Relaxed structures from a DFT study of these cases:
- Fe (Im-3m)
- pseudomorphic Fe on Ru(0001)

They can include metastable forms and reference structures, such as a clean host or a free molecule. Learned potentials proposed many of the starting structures, and made any amorphous part.

Whole layers (FeRu8, net moment 3 μB), relaxed in r2SCAN+rVV10 with the first 2 atoms held:
9
Lattice="2.6966 0 0 1.3483 2.3353 0 0 0 36.9" pbc="T T F"
Ru 0 0 2
Ru 2.697 1.557 4.127
Ru 0 0 6.242
Ru 2.697 1.556 8.382
Ru 1.348 2.335 10.509
Ru 2.697 1.554 12.637
Ru 1.348 2.333 14.766
Ru 2.697 1.549 16.867
Fe 2.697 0.138 18.957

Whole layers (FeRu8, net moment 3.1 μB), relaxed in r2SCAN+rVV10 with the first 2 atoms held:
9
Lattice="2.6966 0 0 1.3483 2.3353 0 0 0 36.9" pbc="T T F"
Ru 0 0 2
Ru 2.697 1.557 4.127
Ru 0 0 6.243
Ru 2.697 1.554 8.38
Ru 1.348 2.333 10.509
Ru 2.697 1.555 12.644
Ru 2.697 0.001 14.756
Ru 2.697 1.597 16.869
Fe 1.348 0.585 18.993

Whole layers (FeRu8, net moment 2.5 μB), relaxed in PBEsol with the first 2 atoms held:
9
Lattice="2.6911 0 0 1.3456 2.3306 0 0 0 36.8247" pbc="T T F"
Ru 0 0 1.996
Ru 2.691 1.554 4.118
Ru 2.691 0.001 6.231
Ru 2.691 1.555 8.367
Ru 2.691 0.002 10.493
Ru 2.691 1.556 12.618
Ru 2.691 0.003 14.741
Ru 2.691 1.557 16.849
Fe 2.691 0.004 18.863

Whole layers (FeRu8, net moment 2.6 μB), relaxed in rev-vdW-DF2 with the first 2 atoms held:
9
Lattice="2.7103 0 0 1.3552 2.3472 0 0 0 37.0874" pbc="T T F"
Ru 0 0 2.01
Ru 2.71 1.565 4.148
Ru 0 0 6.275
Ru 2.71 1.565 8.425
Ru 2.71 0.001 10.565
Ru 2.71 1.566 12.706
Ru 2.71 0.001 14.842
Ru 2.71 1.565 16.963
Fe 0 0 19.007

Whole layers (FeRu8, net moment 2.8 μB), relaxed in RPBE with the first 2 atoms held:
9
Lattice="2.7344 0 0 1.3672 2.3681 0 0 0 37.4173" pbc="T T F"
Ru 0 0 2.028
Ru 2.734 1.579 4.184
Ru 2.734 0.001 6.329
Ru 2.734 1.58 8.497
Ru 2.734 0.002 10.654
Ru 2.734 1.581 12.813
Ru 2.734 0.003 14.968
Ru 2.734 1.582 17.098
Fe 2.734 0.001 19.197

Whole layers (FeRu8, net moment 3.1 μB), relaxed in r2SCAN+rVV10 with the first 2 atoms held:
9
Lattice="2.6966 0 0 1.3483 2.3353 0 0 0 36.9" pbc="T T F"
Ru 0 0 2
Ru 2.697 1.557 4.127
Ru 1.348 2.334 6.242
Ru 2.697 1.558 8.382
Ru 2.697 0.001 10.508
Ru 2.697 1.558 12.638
Ru 2.697 0.006 14.766
Ru 2.697 1.56 16.868
Fe 1.348 1.974 18.956

Whole layers (FeRu8, net moment 3 μB), relaxed in r2SCAN+rVV10 with the first 2 atoms held:
9
Lattice="2.6966 0 0 1.3483 2.3353 0 0 0 36.9" pbc="T T F"
Ru 0 0 2
Ru 2.697 1.557 4.127
Ru 0 0 6.242
Ru 2.697 1.558 8.382
Ru 2.697 0.001 10.509
Ru 2.697 1.558 12.638
Ru 2.697 0.002 14.767
Ru 2.697 1.559 16.868
Fe 2.697 0.001 18.96

Whole layers (Fe2Ru8, net moment 5.8 μB), relaxed in r2SCAN+rVV10 with the first 2 atoms held:
10
Lattice="2.6966 0 0 1.3483 2.3353 0 0 0 36.9" pbc="T T F"
Ru 0 0 2
Ru 2.697 1.557 4.127
Ru 0 0 6.242
Ru 2.697 1.557 8.382
Ru 0 0 10.509
Ru 2.697 1.557 12.636
Ru 0 0 14.766
Ru 2.697 1.557 16.869
Fe 1.348 2.333 18.951
Fe 2.697 1.551 20.894

Whole layers (Fe2Ru8, net moment 5.1 μB), relaxed in PBEsol with the first 2 atoms held:
10
Lattice="2.6911 0 0 1.3456 2.3306 0 0 0 36.8247" pbc="T T F"
Ru 0 0 1.996
Ru 2.691 1.554 4.118
Ru 0 0 6.232
Ru 2.691 1.554 8.369
Ru 1.346 2.33 10.491
Ru 2.691 1.553 12.616
Ru 1.346 2.33 14.743
Ru 2.691 1.553 16.853
Fe 1.345 2.33 18.874
Fe 1.346 0.776 20.693

Whole layers (Fe2Ru8, net moment 4.9 μB), relaxed in PBEsol with the first 2 atoms held:
10
Lattice="2.6911 0 0 1.3456 2.3306 0 0 0 36.8247" pbc="T T F"
Ru 0 0 1.996
Ru 2.691 1.554 4.118
Ru 4.036 2.33 6.232
Ru 2.69 1.553 8.368
Ru 4.035 2.33 10.492
Ru 2.69 1.553 12.618
Ru 4.036 2.33 14.743
Ru 2.694 1.555 16.851
Fe 0.005 0.003 18.884
Fe 1.945 1.123 20.764

Whole layers (Fe2Ru8, net moment 5.2 μB), relaxed in rev-vdW-DF2 with the first 2 atoms held:
10
Lattice="2.7103 0 0 1.3552 2.3472 0 0 0 37.0874" pbc="T T F"
Ru 0 0 2.01
Ru 2.71 1.565 4.148
Ru 0 0 6.276
Ru 2.71 1.565 8.427
Ru 1.355 2.347 10.564
Ru 2.71 1.564 12.704
Ru 1.355 2.346 14.845
Ru 2.71 1.564 16.969
Fe 1.355 2.346 19.011
Fe 1.355 0.781 20.85

Whole layers (Fe2Ru8, net moment 5 μB), relaxed in rev-vdW-DF2 with the first 2 atoms held:
10
Lattice="2.7103 0 0 1.3552 2.3472 0 0 0 37.0874" pbc="T T F"
Ru 0 0 2.01
Ru 2.71 1.565 4.148
Ru 4.065 2.347 6.276
Ru 2.708 1.564 8.425
Ru 4.064 2.347 10.563
Ru 2.709 1.564 12.705
Ru 2.71 0 14.844
Ru 2.713 1.567 16.964
Fe 0.012 0.008 19.023
Fe 1.956 1.13 20.93

Whole layers (Fe2Ru8, net moment 5.4 μB), relaxed in RPBE with the first 2 atoms held:
10
Lattice="2.7344 0 0 1.3672 2.3681 0 0 0 37.4173" pbc="T T F"
Ru 0 0 2.028
Ru 2.734 1.579 4.184
Ru 1.367 2.368 6.329
Ru 2.734 1.578 8.498
Ru 1.367 2.367 10.653
Ru 2.734 1.578 12.81
Ru 1.367 2.367 14.968
Ru 2.734 1.579 17.108
Fe 0 0 19.188
Fe 1.367 0.789 21.089

Whole layers (Fe2Ru8, net moment 5.3 μB), relaxed in RPBE with the first 2 atoms held:
10
Lattice="2.7344 0 0 1.3672 2.3681 0 0 0 37.4173" pbc="T T F"
Ru 0 0 2.028
Ru 2.734 1.579 4.184
Ru 0 0 6.33
Ru 2.734 1.578 8.498
Ru 1.367 2.367 10.653
Ru 2.733 1.577 12.815
Ru 1.366 2.366 14.97
Ru 2.737 1.579 17.102
Fe 0.044 0.024 19.217
Fe 1.945 1.124 21.186

Whole layers (Fe2Ru8, net moment 5.7 μB), relaxed in r2SCAN+rVV10 with the first 2 atoms held:
10
Lattice="2.6966 0 0 1.3483 2.3353 0 0 0 36.9" pbc="T T F"
Ru 0 0 2
Ru 2.697 1.557 4.127
Ru 0 0 6.243
Ru 2.697 1.557 8.382
Ru 0 0 10.51
Ru 2.697 1.557 12.636
Ru 0.001 0 14.764
Ru 2.697 1.557 16.876
Fe 0.001 0 18.939
Fe 1.349 0.779 20.847

Whole layers (Fe3Ru8, net moment 8.6 μB), relaxed in r2SCAN+rVV10 with the first 2 atoms held:
11
Lattice="2.6966 0 0 1.3483 2.3353 0 0 0 36.9" pbc="T T F"
Ru 0 0 2
Ru 2.697 1.557 4.127
Ru 0 0 6.242
Ru 2.697 1.557 8.38
Ru 1.348 2.335 10.508
Ru 2.697 1.556 12.633
Ru 1.348 2.335 14.761
Ru 2.697 1.556 16.873
Fe 1.348 2.334 18.937
Fe 1.348 0.778 20.887
Fe 2.697 1.556 22.838

Whole layers (Fe3Ru8, net moment 8.6 μB), relaxed in r2SCAN+rVV10 with the first 2 atoms held:
11
Lattice="2.6966 0 0 1.3483 2.3353 0 0 0 36.9" pbc="T T F"
Ru 0 0 2
Ru 2.697 1.557 4.127
Ru 2.697 0.001 6.242
Ru 2.697 1.558 8.381
Ru 2.697 0.002 10.51
Ru 2.697 1.56 12.636
Ru 2.697 0.003 14.763
Ru 2.697 1.56 16.878
Fe 2.697 0.012 18.936
Fe 1.348 0.847 20.915
Fe 1.348 2.282 22.91

Whole layers (Fe3Ru8, net moment 7.6 μB), relaxed in PBEsol with the first 2 atoms held:
11
Lattice="2.6911 0 0 1.3456 2.3306 0 0 0 36.8247" pbc="T T F"
Ru 0 0 1.996
Ru 2.691 1.554 4.118
Ru 0 0 6.231
Ru 2.691 1.554 8.369
Ru 0 0 10.493
Ru 2.691 1.554 12.616
Ru 0 0 14.744
Ru 2.691 1.554 16.858
Fe 1.346 2.33 18.872
Fe 1.345 0.776 20.77
Fe 2.691 1.553 22.644

Whole layers (Fe3Ru8, net moment 7.8 μB), relaxed in rev-vdW-DF2 with the first 2 atoms held:
11
Lattice="2.7103 0 0 1.3552 2.3472 0 0 0 37.0874" pbc="T T F"
Ru 0 0 2.01
Ru 2.71 1.565 4.148
Ru 0 0 6.276
Ru 2.71 1.565 8.428
Ru 0 0 10.568
Ru 2.71 1.565 12.707
Ru 0 0 14.85
Ru 2.71 1.565 16.978
Fe 0 0 19.016
Fe 1.355 0.783 20.932
Fe 2.71 1.565 22.828

Whole layers (Fe3Ru8, net moment 8.1 μB), relaxed in RPBE with the first 2 atoms held:
11
Lattice="2.7344 0 0 1.3672 2.3681 0 0 0 37.4173" pbc="T T F"
Ru 0 0 2.028
Ru 2.734 1.579 4.184
Ru 0 0 6.329
Ru 2.734 1.579 8.498
Ru 0 0 10.655
Ru 2.734 1.579 12.811
Ru 2.734 0.001 14.97
Ru 2.734 1.579 17.113
Fe 2.734 0.001 19.193
Fe 1.367 0.79 21.163
Fe 2.734 1.579 23.117

Whole layers (FeRu8, net moment 2.5 μB), relaxed in r2SCAN+rVV10 with the first 2 atoms held:
9
Lattice="2.6966 0 0 1.3483 2.3353 0 0 0 36.9" pbc="T T F"
Ru 0 0 2
Ru 2.697 1.557 4.127
Ru 0 0 6.241
Ru 2.697 1.557 8.379
Ru 2.697 0.001 10.515
Ru 2.697 1.558 12.635
Ru 2.697 0.001 14.732
Fe 2.697 1.558 16.86
Ru 2.697 0.001 18.858

Whole layers (FeRu8, net moment 3.1 μB), relaxed in r2SCAN+rVV10 with the first 2 atoms held:
9
Lattice="2.6966 0 0 1.3483 2.3353 0 0 0 36.9" pbc="T T F"
Ru 0 0 2
Ru 2.697 1.557 4.127
Ru 0 0 6.242
Ru 2.697 1.557 8.382
Ru 2.697 0.001 10.514
Ru 2.697 1.558 12.635
Ru 2.697 0.001 14.74
Fe 2.697 1.558 16.841
Ru 1.348 0.779 18.81

Whole layers (FeRu8, net moment 1.7 μB), relaxed in PBEsol with the first 2 atoms held:
9
Lattice="2.6911 0 0 1.3456 2.3306 0 0 0 36.8247" pbc="T T F"
Ru 0 0 1.996
Ru 2.691 1.554 4.118
Ru 0 0 6.229
Ru 2.691 1.554 8.365
Ru 2.691 0.001 10.495
Ru 2.691 1.554 12.61
Ru 2.691 0.001 14.716
Fe 2.691 1.555 16.782
Ru 1.346 0.778 18.704

Whole layers (FeRu8, net moment 1.8 μB), relaxed in rev-vdW-DF2 with the first 2 atoms held:
9
Lattice="2.7103 0 0 1.3552 2.3472 0 0 0 37.0874" pbc="T T F"
Ru 0 0 2.01
Ru 2.71 1.565 4.148
Ru 0 0 6.273
Ru 2.71 1.565 8.425
Ru 2.71 0.001 10.569
Ru 2.71 1.566 12.7
Ru 2.71 0.001 14.821
Fe 2.71 1.566 16.905
Ru 1.355 0.784 18.849

Whole layers (FeRu8, net moment 2.3 μB), relaxed in RPBE with the first 2 atoms held:
9
Lattice="2.7344 0 0 1.3672 2.3681 0 0 0 37.4173" pbc="T T F"
Ru 0 0 2.028
Ru 2.734 1.579 4.184
Ru 0 0 6.328
Ru 2.734 1.578 8.497
Ru 1.367 2.367 10.659
Ru 2.734 1.578 12.81
Ru 1.367 2.367 14.944
Fe 2.734 1.578 17.073
Ru 1.367 0.788 19.057
